Relaxed structures from a DFT study of Al on Si's site in Si3N4 (P63/m)

They can include metastable forms and reference structures, such as a clean host or a free molecule. Learned potentials proposed many of the starting structures, and made any amorphous part.

A periodic cell (AlN96Si71, net moment 1 μB), relaxed in HSE06:
168
Lattice="0 -13.1593 0 11.3963 -6.5797 0 -3.7988 6.5797 11.6104" pbc="T T T"
N 8.614 -15.324 0.725
Si 5.389 -14.68 0.725
Si 10.02 -14.317 0.722
N 5.205 -12.957 0.723
N 1.364 -11.196 0.721
N 8.976 -11.191 0.733
Si -0.216 -10.49 0.721
Si 7.389 -10.497 0.737
N -0.003 -8.778 0.707
N 4.814 -8.76 0.724
Si 1.586 -8.104 0.719
Si 9.197 -8.087 0.733
Si 6.196 -7.706 0.725
N 1.412 -6.379 0.722
N 9.016 -6.37 0.723
N 5.175 -4.564 0.707
Si 3.585 -3.896 0.721
N 1.025 -2.179 0.721
N 3.794 -2.183 0.727
Si 2.419 -1.148 0.724
N 7.596 -8.769 0.816
N 6.202 -6.716 2.088
N 10.375 -17.564 2.174
Si 7.813 -15.814 2.18
N 6.226 -15.118 2.178
N 2.38 -13.368 2.177
N 10.008 -13.373 2.173
Si 5.16 -12.015 2.176
Si 9.825 -11.657 2.172
Si 2.199 -11.645 2.173
N 3.787 -10.982 2.156
N 6.583 -11.011 2.181
Si 3.996 -9.262 2.183
N 2.408 -8.563 2.165
N 10.053 -8.541 2.173
Si 1.394 -5.436 2.177
Si 8.964 -5.414 2.172
Si 6.01 -5.035 2.157
N 0.012 -4.395 2.176
N 2.787 -4.406 2.176
N 7.604 -4.361 2.179
Si 0.235 -2.687 2.173
N 8.616 -15.309 3.63
Si 5.388 -14.681 3.63
Si 10.028 -14.313 3.63
N 5.195 -12.958 3.629
N 1.367 -11.197 3.627
N 8.988 -11.242 3.629
Si 7.404 -10.579 3.628
Si -0.214 -10.489 3.626
N 0.001 -8.777 3.626
N 4.755 -8.805 3.627
N 7.672 -8.83 3.628
Si 1.595 -8.11 3.628
Si 9.269 -8.07 3.627
Al 6.164 -7.669 3.628
N 1.421 -6.382 3.629
N 9.006 -6.37 3.627
N 5.183 -4.595 3.629
Si 3.597 -3.91 3.63
N 1.03 -2.186 3.627
N 3.799 -2.194 3.63
Si 2.424 -1.155 3.627
Si 5.16 -12.016 5.081
Si 2.199 -11.645 5.08
N 3.787 -10.982 5.098
N 6.583 -11.012 5.076
Si 3.997 -9.262 5.072
N 2.408 -8.563 5.089
N -1.389 -6.793 5.088
Si 1.394 -5.436 5.081
Si 8.964 -5.414 5.082
Si -1.572 -5.077 5.086
Si 6.01 -5.035 5.1
N 0.011 -4.395 5.079
N 2.787 -4.406 5.084
N 7.604 -4.361 5.08
Si 0.235 -2.687 5.081
Si 7.813 -2.654 5.08
N -1.343 -1.961 5.081
N 6.225 -1.959 5.082
N 2.381 -0.209 5.076
N -1.022 2.175 5.078
N 6.202 -6.716 5.168
N 7.596 -8.769 6.439
N 8.613 -15.321 6.537
N 5.206 -12.957 6.534
N 1.364 -11.197 6.531
N 8.976 -11.19 6.526
Si -0.215 -10.489 6.531
Si 7.389 -10.497 6.519
N -0.003 -8.777 6.542
N 4.816 -8.762 6.531
Si 1.587 -8.104 6.536
Si 9.197 -8.087 6.521
Si -1.375 -7.736 6.539
Si 6.196 -7.706 6.53
N 1.413 -6.378 6.536
N 9.014 -6.37 6.531
Si 3.586 -3.897 6.539
N 1.024 -2.18 6.533
N 3.794 -2.184 6.538
Si 5.388 -1.521 6.535
Si 2.418 -1.149 6.529
N 5.175 -4.564 6.551
Si 5.175 -12.005 7.98
N 3.797 -10.967 7.987
N 6.58 -10.981 7.971
Si 4.01 -9.252 7.981
N 2.425 -8.551 7.987
N -1.406 -6.782 7.986
N 6.186 -6.784 8
Si 1.38 -5.427 7.984
Si -1.59 -5.061 7.983
Si 6.005 -5.057 7.987
N -0.001 -4.388 7.979
N 2.777 -4.4 7.99
N 7.597 -4.386 7.986
Si 0.21 -2.676 7.98
Si 7.807 -2.671 7.984
N -1.379 -1.973 7.972
N 6.223 -1.968 7.988
N 2.388 -0.203 7.978
Si -2.42 1.156 7.984
Si 2.206 1.521 7.98
N -1.023 2.177 7.984
Si 7.384 -10.486 9.427
N -0.001 -8.77 9.437
N 4.816 -8.757 9.437
N 7.595 -8.771 9.403
Si 1.591 -8.098 9.436
Si -1.38 -7.731 9.436
Si 6.212 -7.733 9.438
N 1.411 -6.373 9.436
N -2.429 -4.609 9.43
N 5.17 -4.61 9.441
Si 3.587 -3.907 9.44
N 1.013 -2.174 9.428
Si -2.209 -1.518 9.427
Si 5.388 -1.516 9.437
Si 2.412 -1.152 9.426
N -2.388 0.204 9.432
N 5.211 0.206 9.431
N 1.37 1.971 9.429
Si -0.213 2.675 9.433
N -2.785 4.41 9.435
N 3.796 -2.191 9.46
Si 5.177 -12.003 10.881
N 3.798 -10.967 10.886
N 6.576 -10.982 10.877
Si 4.008 -9.253 10.887
N 2.427 -8.545 10.885
N -1.412 -6.781 10.884
N 6.193 -6.785 10.888
Si 1.376 -5.425 10.887
Si -1.593 -5.058 10.883
Si 6.008 -5.063 10.886
N -0.002 -4.386 10.877
N 2.781 -4.4 10.896
N 7.597 -4.388 10.886
Si 0.21 -2.672 10.885
Si 7.808 -2.675 10.884
N -1.378 -1.974 10.876
N 6.218 -1.972 10.892
N 2.387 -0.205 10.865
Si -2.418 1.152 10.884
Si 2.205 1.523 10.881
N -1.023 2.178 10.883

A periodic cell (AlN96Si71, charge -1), relaxed in HSE06:
168
Lattice="0 -13.1593 0 11.3963 -6.5797 0 -3.7988 6.5797 11.6104" pbc="T T T"
N 8.614 -15.325 0.726
Si 5.389 -14.678 0.727
Si 10.02 -14.315 0.727
N 5.203 -12.956 0.723
N 1.365 -11.196 0.722
N 8.972 -11.188 0.733
Si -0.218 -10.492 0.725
Si 7.384 -10.479 0.733
N -0.004 -8.778 0.718
N 4.816 -8.758 0.723
N 7.595 -8.768 0.708
Si 1.587 -8.106 0.722
Si 9.187 -8.099 0.729
Si 6.212 -7.712 0.716
N 1.411 -6.379 0.723
N 9.015 -6.374 0.723
N 5.176 -4.565 0.707
Si 3.587 -3.898 0.722
N 1.027 -2.182 0.719
N 3.795 -2.184 0.725
Si 2.417 -1.15 0.724
N 6.204 -6.727 2.083
N 10.373 -17.568 2.176
Si 7.812 -15.822 2.18
N 6.227 -15.117 2.178
N 2.379 -13.368 2.176
N 10.006 -13.37 2.175
Si 5.177 -12.004 2.176
Si 2.206 -11.643 2.174
Si 9.813 -11.649 2.179
N 3.791 -10.979 2.156
N 6.586 -11.002 2.178
Si 4.007 -9.256 2.188
N 2.41 -8.563 2.167
N 10.049 -8.537 2.168
Si 1.388 -5.432 2.177
Si 8.963 -5.43 2.179
Si 6.011 -5.053 2.158
N 0.008 -4.393 2.174
N 2.787 -4.409 2.175
N 7.604 -4.367 2.178
Si 0.22 -2.677 2.173
N 8.616 -15.313 3.63
Si 5.389 -14.675 3.629
Si 10.026 -14.311 3.631
N 5.197 -12.955 3.628
N 1.369 -11.195 3.626
N 8.979 -11.242 3.63
Si -0.215 -10.491 3.627
Si 7.407 -10.491 3.629
N 0.001 -8.778 3.63
N 4.759 -8.792 3.629
N 7.676 -8.831 3.627
Si 1.596 -8.11 3.629
Si 9.198 -8.117 3.627
Al 6.236 -7.709 3.628
N 1.418 -6.381 3.628
N 9.005 -6.381 3.628
N 5.185 -4.601 3.629
Si 3.601 -3.914 3.629
N 1.028 -2.188 3.627
N 3.8 -2.195 3.627
Si 2.42 -1.158 3.625
Si 5.177 -12.004 5.081
Si 2.206 -11.643 5.078
N 3.791 -10.98 5.099
N 6.586 -11.002 5.08
Si 4.007 -9.257 5.069
N 2.41 -8.563 5.09
N -1.39 -6.791 5.088
Si 1.388 -5.432 5.08
Si 8.963 -5.43 5.077
Si -1.584 -5.069 5.081
Si 6.011 -5.053 5.1
N 0.008 -4.393 5.082
N 2.788 -4.41 5.082
N 7.604 -4.366 5.082
Si 0.219 -2.678 5.081
Si 7.812 -2.662 5.079
N -1.347 -1.958 5.087
N 6.227 -1.958 5.08
N 2.379 -0.209 5.074
N -1.024 2.172 5.078
N 6.204 -6.727 5.173
N 8.615 -15.324 6.534
N 5.204 -12.957 6.534
N 1.365 -11.195 6.529
N 8.971 -11.19 6.529
Si -0.217 -10.491 6.529
Si 7.383 -10.48 6.525
N -0.003 -8.778 6.543
N 4.816 -8.758 6.535
N 7.595 -8.768 6.547
Si 1.588 -8.105 6.535
Si 9.186 -8.099 6.526
Si -1.376 -7.735 6.537
Si 6.212 -7.712 6.541
N 1.41 -6.379 6.534
N 9.015 -6.373 6.533
Si 3.587 -3.898 6.536
N 1.027 -2.184 6.534
N 3.795 -2.185 6.528
Si 5.388 -1.519 6.532
Si 2.416 -1.151 6.526
N 5.176 -4.565 6.551
Si 5.176 -12.006 7.981
N 3.796 -10.968 7.989
N 6.579 -10.988 7.981
Si 4.013 -9.252 7.98
N 2.425 -8.551 7.987
N -1.407 -6.782 7.986
N 6.178 -6.779 8.01
Si 1.378 -5.428 7.983
Si -1.594 -5.058 7.98
Si 6.002 -5.057 7.989
N -0.002 -4.389 7.981
N 2.778 -4.406 7.986
N 7.597 -4.386 7.987
Si 0.211 -2.675 7.981
Si 7.808 -2.673 7.982
N -1.372 -1.97 7.981
N 6.226 -1.965 7.984
N 2.384 -0.202 7.973
Si -2.422 1.151 7.981
Si 2.206 1.522 7.978
N -1.024 2.176 7.983
Si 7.381 -10.485 9.431
N -0.002 -8.77 9.438
N 4.816 -8.756 9.439
N 7.595 -8.771 9.439
Si 1.591 -8.099 9.436
Si -1.38 -7.731 9.435
Si 6.214 -7.731 9.444
N 1.407 -6.375 9.434
N -2.43 -4.609 9.431
N 5.17 -4.603 9.444
Si 3.585 -3.905 9.438
N 1.018 -2.178 9.43
N 3.796 -2.191 9.424
Si -2.21 -1.522 9.431
Si 5.387 -1.519 9.434
Si 2.414 -1.151 9.422
N -2.389 0.203 9.434
N 5.206 0.204 9.433
N 1.369 1.976 9.426
Si -0.214 2.675 9.432
N -2.78 4.407 9.432
Si 5.174 -12.008 10.885
N 3.797 -10.967 10.885
N 6.575 -10.986 10.882
Si 4.009 -9.254 10.888
N 2.427 -8.545 10.886
N -1.413 -6.781 10.884
N 6.189 -6.782 10.893
Si 1.378 -5.426 10.886
Si -1.593 -5.057 10.883
Si 6.004 -5.058 10.892
N -0.002 -4.388 10.876
N 2.78 -4.408 10.888
N 7.597 -4.388 10.885
Si 0.214 -2.672 10.888
Si 7.808 -2.674 10.883
N -1.375 -1.973 10.881
N 6.226 -1.968 10.883
N 2.378 -0.201 10.856
Si -2.42 1.151 10.884
Si 2.203 1.522 10.88
N -1.022 2.176 10.882

A periodic cell (AlN96Si71, net moment 1 μB), relaxed in DD-r2SCAN (24.8% exact exchange):
168
Lattice="0 -13.1054 0 11.3496 -6.5527 0 -3.7832 6.5527 11.5686" pbc="T T T"
N 8.576 -15.262 0.722
Si 5.365 -14.617 0.723
Si 9.977 -14.26 0.72
N 5.184 -12.901 0.721
N 1.361 -11.151 0.719
N 8.941 -11.146 0.73
Si 7.361 -10.451 0.733
Si -0.212 -10.447 0.719
N -0.003 -8.742 0.707
N 4.793 -8.726 0.722
Si 1.579 -8.069 0.717
Si 9.155 -8.052 0.729
Si 6.171 -7.678 0.722
N 1.406 -6.35 0.72
N 8.978 -6.341 0.721
N 5.155 -4.547 0.705
Si 3.573 -3.881 0.719
N 1.017 -2.171 0.718
N 3.778 -2.174 0.725
Si 2.406 -1.145 0.721
N 7.565 -8.734 0.812
N 3.771 -10.937 2.149
N 6.177 -6.692 2.08
Si 5.986 -5.017 2.15
N 10.334 -17.491 2.167
Si 7.777 -15.748 2.172
N 6.198 -15.054 2.171
N 2.37 -13.315 2.17
N 9.966 -13.321 2.166
Si 5.139 -11.964 2.168
Si 2.191 -11.6 2.166
Si 9.785 -11.612 2.164
N 6.558 -10.964 2.173
Si 3.977 -9.224 2.175
N 2.395 -8.527 2.158
N 10.007 -8.505 2.165
Si 1.39 -5.412 2.169
Si 8.929 -5.389 2.164
N 0.011 -4.377 2.169
N 2.777 -4.387 2.168
N 7.573 -4.343 2.172
Si 0.231 -2.675 2.165
N 8.578 -15.248 3.618
Si 5.364 -14.618 3.617
Si 9.985 -14.257 3.618
N 5.174 -12.902 3.616
N 1.363 -11.152 3.614
N 8.953 -11.198 3.616
Si 7.375 -10.547 3.616
Si -0.211 -10.446 3.614
N 4.732 -8.771 3.615
N 7.64 -8.793 3.615
N 0.001 -8.741 3.614
Si 1.587 -8.074 3.615
Si 9.238 -8.029 3.615
Al 6.127 -7.634 3.615
N 1.414 -6.354 3.616
N 8.97 -6.34 3.615
N 5.164 -4.578 3.616
Si 3.585 -3.895 3.617
N 1.022 -2.177 3.614
N 3.783 -2.185 3.617
Si 2.411 -1.152 3.614
Si 5.139 -11.964 5.064
Si 2.191 -11.6 5.062
N 6.558 -10.964 5.059
N 3.771 -10.937 5.08
Si 3.977 -9.224 5.055
N 2.396 -8.526 5.071
N -1.384 -6.767 5.07
Si 1.39 -5.412 5.063
Si 8.929 -5.389 5.066
Si -1.564 -5.059 5.069
Si 5.986 -5.017 5.082
N 0.011 -4.377 5.061
N 2.777 -4.386 5.066
N 7.573 -4.343 5.062
Si 0.231 -2.675 5.064
Si 7.777 -2.642 5.062
N -1.342 -1.952 5.064
N 6.197 -1.949 5.064
N 2.371 -0.211 5.058
N -1.016 2.167 5.061
N 6.177 -6.691 5.151
N 7.565 -8.734 6.417
N 8.575 -15.26 6.513
N 5.184 -12.902 6.511
N 1.361 -11.152 6.508
N 8.94 -11.146 6.503
Si 7.361 -10.451 6.498
Si -0.212 -10.447 6.508
N -0.003 -8.741 6.518
N 4.794 -8.727 6.508
Si 1.579 -8.068 6.513
Si 9.155 -8.052 6.499
Si -1.372 -7.707 6.516
Si 6.171 -7.678 6.508
N 1.406 -6.349 6.512
N 8.977 -6.341 6.508
N 5.156 -4.547 6.528
Si 3.573 -3.881 6.516
N 1.017 -2.172 6.51
N 3.778 -2.175 6.513
Si 5.365 -1.512 6.512
Si 2.405 -1.146 6.506
N 6.555 -10.934 7.944
N -1.377 -1.964 7.944
N 2.378 -0.205 7.949
Si 5.155 -11.953 7.952
N 3.781 -10.922 7.959
Si 3.991 -9.214 7.953
N 2.412 -8.515 7.958
N -1.401 -6.757 7.958
N 6.16 -6.759 7.972
Si 1.376 -5.403 7.956
Si -1.583 -5.043 7.955
Si 5.98 -5.039 7.958
N -0.002 -4.37 7.951
N 2.767 -4.381 7.961
N 7.566 -4.368 7.957
Si 0.205 -2.664 7.952
Si 7.772 -2.66 7.955
N 6.195 -1.958 7.959
Si -2.409 1.153 7.956
Si 2.197 1.512 7.952
N -1.017 2.17 7.955
Si 7.356 -10.443 9.394
N -0.002 -8.734 9.404
N 4.794 -8.722 9.403
N 7.564 -8.736 9.373
Si 1.583 -8.062 9.402
Si -1.377 -7.702 9.403
Si 6.185 -7.703 9.404
N 1.405 -6.344 9.402
N -2.417 -4.591 9.397
N 5.15 -4.592 9.408
Si 3.574 -3.891 9.406
N 1.007 -2.167 9.395
N 3.78 -2.182 9.422
Si -2.202 -1.51 9.394
Si 5.364 -1.508 9.403
Si 2.4 -1.149 9.393
N -2.379 0.205 9.399
N 5.189 0.208 9.398
N 1.366 1.962 9.395
Si -0.21 2.664 9.399
N -2.775 4.39 9.402
Si 5.157 -11.952 10.842
N 3.782 -10.922 10.847
N 6.551 -10.936 10.838
Si 3.989 -9.214 10.848
N 2.414 -8.509 10.847
N -1.407 -6.755 10.845
N 6.167 -6.759 10.849
Si 1.372 -5.4 10.848
Si -1.586 -5.04 10.844
Si 5.984 -5.044 10.847
N -0.003 -4.369 10.839
N 7.565 -4.37 10.847
Si 0.206 -2.66 10.846
Si 7.773 -2.663 10.845
N -1.374 -1.964 10.838
N 2.377 -0.207 10.827
Si -2.407 1.149 10.846
Si 2.196 1.514 10.842
N -1.017 2.17 10.844
N 2.771 -4.38 10.856
N 6.19 -1.963 10.853

A periodic cell (AlN96Si71, charge -1), relaxed in DD-r2SCAN (24.8% exact exchange):
168
Lattice="0 -13.1054 0 11.3496 -6.5527 0 -3.7832 6.5527 11.5686" pbc="T T T"
N 8.577 -15.264 0.724
Si 5.366 -14.615 0.724
Si 9.977 -14.258 0.725
N 5.182 -12.901 0.721
N 1.362 -11.151 0.72
N 8.938 -11.144 0.73
Si -0.214 -10.449 0.723
Si 7.356 -10.437 0.731
N -0.003 -8.742 0.717
N 4.795 -8.724 0.72
N 7.565 -8.732 0.706
Si 1.58 -8.07 0.72
Si 9.148 -8.063 0.727
Si 6.185 -7.683 0.714
N 1.405 -6.35 0.721
N 8.978 -6.345 0.721
N 5.157 -4.548 0.706
Si 3.575 -3.883 0.72
N 1.021 -2.174 0.717
N 3.78 -2.175 0.723
Si 2.406 -1.147 0.722
N 3.776 -10.934 2.149
N 6.179 -6.702 2.076
N 10.333 -17.494 2.169
Si 7.777 -15.757 2.173
N 6.2 -15.054 2.17
N 2.37 -13.316 2.169
N 9.965 -13.318 2.168
Si 5.158 -11.953 2.169
Si 2.198 -11.598 2.166
Si 9.773 -11.604 2.172
N 6.561 -10.955 2.17
Si 3.988 -9.218 2.18
N 2.398 -8.527 2.16
N 10.006 -8.501 2.16
Si 1.384 -5.408 2.169
Si 8.929 -5.406 2.172
Si 5.988 -5.035 2.151
N 0.008 -4.375 2.167
N 2.778 -4.39 2.168
N 7.573 -4.349 2.171
Si 0.216 -2.666 2.165
N 8.579 -15.252 3.617
Si 5.366 -14.612 3.616
Si 9.984 -14.255 3.619
N 5.176 -12.899 3.616
N 1.366 -11.15 3.613
N 8.944 -11.197 3.618
Si -0.211 -10.449 3.615
Si 7.379 -10.448 3.616
N 4.738 -8.758 3.616
N 7.645 -8.795 3.615
N 0.001 -8.742 3.617
Si 1.589 -8.074 3.616
Si 9.159 -8.081 3.615
Al 6.208 -7.68 3.616
N 1.412 -6.353 3.616
N 8.969 -6.352 3.616
N 5.166 -4.583 3.616
Si 3.589 -3.898 3.616
N 1.022 -2.18 3.614
N 3.785 -2.185 3.615
Si 2.408 -1.156 3.613
Si 5.158 -11.953 5.063
Si 2.198 -11.598 5.06
N 6.561 -10.955 5.062
N 3.776 -10.935 5.081
Si 3.989 -9.218 5.052
N 2.398 -8.527 5.072
N -1.384 -6.765 5.07
Si 1.384 -5.407 5.062
Si 8.929 -5.405 5.059
Si -1.576 -5.051 5.063
Si 5.988 -5.035 5.082
N 0.007 -4.375 5.063
N 2.778 -4.39 5.064
N 7.573 -4.349 5.064
Si 0.216 -2.666 5.063
Si 7.777 -2.651 5.061
N -1.344 -1.949 5.069
N 6.2 -1.949 5.062
N 2.37 -0.21 5.056
N -1.017 2.164 5.06
N 6.179 -6.702 5.155
N 8.578 -15.263 6.511
N 5.183 -12.901 6.511
N 1.362 -11.15 6.506
N 8.937 -11.145 6.505
Si -0.213 -10.449 6.506
Si 7.355 -10.437 6.502
N -0.003 -8.742 6.519
N 4.795 -8.724 6.512
N 7.564 -8.732 6.523
Si 1.581 -8.069 6.511
Si 9.148 -8.063 6.503
Si -1.371 -7.705 6.514
Si 6.185 -7.683 6.517
N 1.405 -6.35 6.511
N 8.978 -6.345 6.51
N 5.158 -4.548 6.527
Si 3.576 -3.883 6.513
N 1.021 -2.176 6.511
N 3.78 -2.176 6.505
Si 5.366 -1.51 6.509
Si 2.405 -1.148 6.503
N 2.374 -0.204 7.945
Si 5.157 -11.955 7.953
N 3.781 -10.923 7.96
N 6.554 -10.941 7.952
Si 3.994 -9.214 7.952
N 2.413 -8.515 7.959
N -1.401 -6.756 7.957
N 6.153 -6.754 7.982
Si 1.375 -5.403 7.954
Si -1.586 -5.04 7.952
Si 5.979 -5.039 7.961
N -0.002 -4.371 7.952
N 2.769 -4.386 7.957
N 7.566 -4.368 7.958
Si 0.207 -2.663 7.953
Si 7.773 -2.661 7.953
N -1.369 -1.961 7.953
N 6.199 -1.955 7.955
Si -2.41 1.149 7.953
Si 2.198 1.513 7.95
N -1.017 2.168 7.955
Si 7.354 -10.442 9.398
N -0.002 -8.734 9.404
N 4.795 -8.722 9.405
N 7.564 -8.736 9.405
Si 1.584 -8.064 9.402
Si -1.376 -7.701 9.401
Si 6.187 -7.701 9.41
N 1.401 -6.347 9.4
N -2.418 -4.591 9.398
N 5.151 -4.586 9.41
Si 3.573 -3.889 9.404
N 1.012 -2.171 9.396
N 3.781 -2.182 9.391
Si -2.201 -1.513 9.397
Si 5.365 -1.511 9.401
Si 2.403 -1.149 9.389
N -2.379 0.205 9.4
N 5.184 0.206 9.399
N 1.366 1.966 9.392
Si -0.21 2.663 9.398
N -2.771 4.387 9.399
Si 5.155 -11.957 10.847
N 3.782 -10.922 10.846
N 6.55 -10.939 10.843
Si 3.99 -9.216 10.849
N 2.415 -8.509 10.847
N -1.407 -6.756 10.845
Si 1.374 -5.401 10.848
Si -1.585 -5.039 10.844
N -0.002 -4.37 10.838
N 2.771 -4.389 10.849
N 7.566 -4.37 10.846
Si 0.211 -2.66 10.849
Si 7.774 -2.662 10.844
N -1.371 -1.964 10.842
N 6.199 -1.959 10.845
N 2.369 -0.202 10.818
Si -2.408 1.149 10.846
Si 2.195 1.513 10.841
N -1.015 2.168 10.844
N 6.164 -6.756 10.854
Si 5.981 -5.04 10.853

A periodic cell (AlN96Si71, net moment 1 μB), relaxed in r2SCAN:
168
Lattice="0 -13.173 0 11.4081 -6.5865 0 -3.8027 6.5865 11.6245" pbc="T T T"
N 8.621 -15.341 0.727
Si 5.393 -14.692 0.728
Si 10.028 -14.333 0.726
N 5.211 -12.967 0.726
N 1.368 -11.209 0.723
N 8.985 -11.203 0.734
Si -0.214 -10.502 0.725
Si 7.397 -10.506 0.737
N -0.004 -8.787 0.712
N 4.817 -8.77 0.725
Si 1.587 -8.11 0.722
Si 9.205 -8.095 0.733
Si 6.202 -7.716 0.723
N 1.413 -6.383 0.724
N 9.025 -6.375 0.725
N 5.182 -4.571 0.709
Si 3.592 -3.901 0.723
N 1.023 -2.182 0.722
N 3.798 -2.186 0.728
Si 2.418 -1.152 0.726
N 7.603 -8.778 0.767
N 6.21 -6.731 2.09
N 10.387 -17.583 2.178
Si 7.817 -15.832 2.184
N 6.231 -15.132 2.181
N 2.382 -13.384 2.18
N 10.016 -13.388 2.177
Si 5.175 -12.021 2.18
Si 2.204 -11.659 2.177
Si 9.83 -11.669 2.179
N 3.793 -10.992 2.161
N 6.593 -11.015 2.184
Si 4.001 -9.268 2.19
N 2.409 -8.57 2.169
N 10.058 -8.548 2.175
Si 1.395 -5.438 2.18
Si 8.977 -5.424 2.179
Si 6.016 -5.052 2.162
N 0.009 -4.399 2.179
N 2.791 -4.411 2.179
N 7.611 -4.369 2.183
Si 0.226 -2.685 2.177
N 8.622 -15.328 3.635
Si 5.393 -14.691 3.634
Si 10.035 -14.329 3.635
N 5.202 -12.968 3.633
N 8.995 -11.252 3.634
N 1.371 -11.208 3.631
Si -0.212 -10.501 3.632
Si 7.417 -10.548 3.634
N 0 -8.786 3.632
N 4.76 -8.809 3.633
N 7.68 -8.838 3.633
Si 1.596 -8.115 3.633
Si 9.242 -8.096 3.632
Al 6.2 -7.699 3.633
N 1.421 -6.386 3.634
N 9.014 -6.38 3.632
N 5.19 -4.604 3.634
Si 3.605 -3.916 3.634
N 1.027 -2.189 3.632
N 3.803 -2.196 3.634
Si 2.422 -1.159 3.631
Si 5.175 -12.021 5.086
Si 2.204 -11.659 5.085
N 3.793 -10.992 5.104
N 6.593 -11.016 5.083
Si 4.001 -9.268 5.076
N 2.409 -8.57 5.096
N -1.392 -6.801 5.094
Si 1.395 -5.438 5.087
Si 8.977 -5.424 5.085
Si -1.578 -5.082 5.089
Si 6.017 -5.051 5.106
N 0.009 -4.399 5.086
N 2.792 -4.411 5.09
N 7.612 -4.368 5.086
Si 0.225 -2.685 5.086
Si 7.817 -2.658 5.086
N -1.35 -1.961 5.09
N 6.23 -1.96 5.088
N 2.382 -0.211 5.082
N -1.021 2.177 5.084
N 6.209 -6.731 5.175
N 8.62 -15.339 6.544
N 5.211 -12.968 6.541
N 1.368 -11.209 6.538
N 8.985 -11.203 6.535
Si -0.214 -10.501 6.538
Si 7.397 -10.506 6.53
N -0.003 -8.786 6.55
N 4.818 -8.77 6.54
N 7.603 -8.778 6.497
Si 1.588 -8.11 6.543
Si 9.205 -8.095 6.531
Si -1.379 -7.745 6.546
Si 6.202 -7.716 6.543
N 1.413 -6.383 6.543
N 9.023 -6.375 6.54
Si 3.592 -3.902 6.545
N 1.023 -2.184 6.541
N 3.798 -2.186 6.544
Si 5.392 -1.519 6.541
Si 2.417 -1.153 6.535
N 5.183 -4.571 6.559
Si 5.181 -12.016 7.99
N 3.8 -10.979 7.997
N 6.588 -10.995 7.985
Si 4.012 -9.261 7.991
N 2.425 -8.558 7.997
N -1.409 -6.791 7.996
N 6.188 -6.791 8.014
Si 1.382 -5.431 7.993
Si -1.592 -5.068 7.992
Si 6.011 -5.063 7.997
N -0.002 -4.393 7.989
N 2.782 -4.405 7.998
N 7.605 -4.39 7.995
Si 0.208 -2.679 7.99
Si 7.812 -2.673 7.993
N -1.379 -1.972 7.986
N 6.228 -1.967 7.997
N 2.389 -0.206 7.986
Si -2.422 1.158 7.993
Si 2.208 1.52 7.989
N -1.022 2.18 7.993
Si 7.394 -10.498 9.44
N -0.002 -8.779 9.449
N 4.819 -8.767 9.449
N 7.603 -8.78 9.425
Si 1.591 -8.105 9.448
Si -1.384 -7.741 9.448
N 1.411 -6.378 9.448
N -2.43 -4.615 9.442
N 1.013 -2.18 9.441
Si -2.212 -1.517 9.441
Si 5.393 -1.516 9.448
Si 2.412 -1.154 9.437
N -2.392 0.206 9.444
N 5.214 0.208 9.444
N 1.373 1.974 9.44
Si -0.211 2.677 9.444
N -2.788 4.413 9.446
Si 6.216 -7.742 9.452
N 5.177 -4.613 9.454
Si 3.592 -3.912 9.451
N 3.799 -2.193 9.461
Si 5.183 -12.015 10.896
N 3.801 -10.978 10.9
N 6.584 -10.994 10.892
Si 4.009 -9.262 10.901
N 2.427 -8.553 10.899
N -1.414 -6.79 10.898
N 6.197 -6.793 10.903
Si 1.378 -5.429 10.901
Si -1.594 -5.066 10.897
Si 6.015 -5.069 10.902
N -0.003 -4.392 10.892
N 2.784 -4.407 10.906
N 7.605 -4.393 10.899
Si 0.208 -2.675 10.9
Si 7.814 -2.677 10.898
N -1.381 -1.974 10.891
N 6.226 -1.971 10.902
N 2.385 -0.205 10.876
Si -2.42 1.155 10.898
Si 2.207 1.523 10.894
N -1.022 2.18 10.896
